Relaxed point defects in Ti5NbC4 (C2/m)

Each is one defect in a periodic cell, named by the atoms that it adds and removes. Nearby atoms may have rearranged, and its site needn't be the most stable one. Unless it was free, the lattice is the bulk crystal's, which may come from another functional.

One interstitial Si atom (C32Nb8SiTi40, net moment 2.5 μB), relaxed in r2SCAN with the lattice free:
81
Lattice="-13.3609 0 -0.0544 14.9097 -6.2156 -5.9628 -29.8194 0 11.9257" pbc="T T T"
Ti 3.186 -4.664 -3.937
C 5.309 -4.664 -3.608
Nb -5.886 -4.664 -3.043
C -3.76 -4.664 -2.48
C 2.877 -3.106 -2.522
Ti -1.693 -4.664 -2.179
Ti 5.028 -3.106 -2.163
C 0.304 -4.664 -1.501
C -6.227 -3.109 -1.464
C 0.403 -1.562 -1.476
Ti 2.33 -4.664 -1.203
Ti -4.152 -6.215 -1.109
Ti -4.152 -3.113 -1.109
Ti 2.474 -1.597 -1.103
Si -8.857 -4.664 -0.516
Ti -0.037 -6.209 -0.034
Ti -6.583 -4.664 0.017
Ti -0.037 -3.119 -0.034
Ti -6.672 -1.569 -0.007
Ti -15.85 -4.664 1.015
Ti -15.864 -1.569 0.999
Ti -9.147 -0.011 1.033
Ti -9.134 -3.079 1.164
C -13.757 -4.664 1.378
C -13.768 -1.562 1.357
C -7.073 -0.006 1.428
C -7.034 -3.105 1.477
Ti -18.379 -0.011 2.046
Ti -11.684 -4.664 2.086
Ti -18.361 -3.11 2.084
Ti -11.697 -1.552 2.069
C -16.3 -0.008 2.341
C -16.275 -6.213 2.371
C -16.275 -3.114 2.371
C -9.606 -1.542 2.425
C -9.588 -4.664 2.5
Nb -14.128 -3.11 2.931
Nb -14.176 -0.01 2.894
Nb -20.786 -4.664 2.992
Nb -20.8 -1.547 2.959
C -12.032 -0.006 3.441
C -18.645 -4.664 3.532
C -11.986 -3.101 3.533
C -18.655 -1.555 3.51
Ti -16.558 -4.664 3.818
Ti -16.568 -1.557 3.806
Ti -9.881 -0.006 3.8
Ti -9.894 -3.097 3.896
C -14.5 -4.664 4.493
C -21.169 -3.102 4.525
C -14.506 -1.55 4.487
C -21.136 -0.003 4.499
Ti -12.437 -4.664 4.881
Ti -19.075 -3.1 4.883
Ti -12.436 -1.515 4.86
Ti -14.92 -3.099 5.93
Ti -21.566 -4.664 5.956
Ti -21.582 -1.543 5.956
Ti -30.79 -4.664 6.946
Ti -24.057 -3.101 6.995
Ti -30.774 -1.542 6.961
Ti -24.043 -0.033 7.127
C -28.7 -4.664 7.305
C -28.677 -1.55 7.32
C -21.983 -3.106 7.391
C -21.944 -0.007 7.44
Ti -33.288 -3.101 8.009
Ti -26.607 -1.56 8.031
Ti -33.271 -0.002 8.047
C -31.21 -3.104 8.304
C -24.515 -1.57 8.388
Nb -29.086 -3.102 8.857
Nb -35.71 -1.565 8.922
Nb -29.038 -0.002 8.894
C -33.565 -1.557 9.473
C -26.896 -0.011 9.496
Ti -31.477 -1.555 9.769
Ti -24.804 -0.015 9.859
C -36.078 -0.01 10.488
Ti -33.985 -0.012 10.846
Ti -29.83 -0.013 11.893
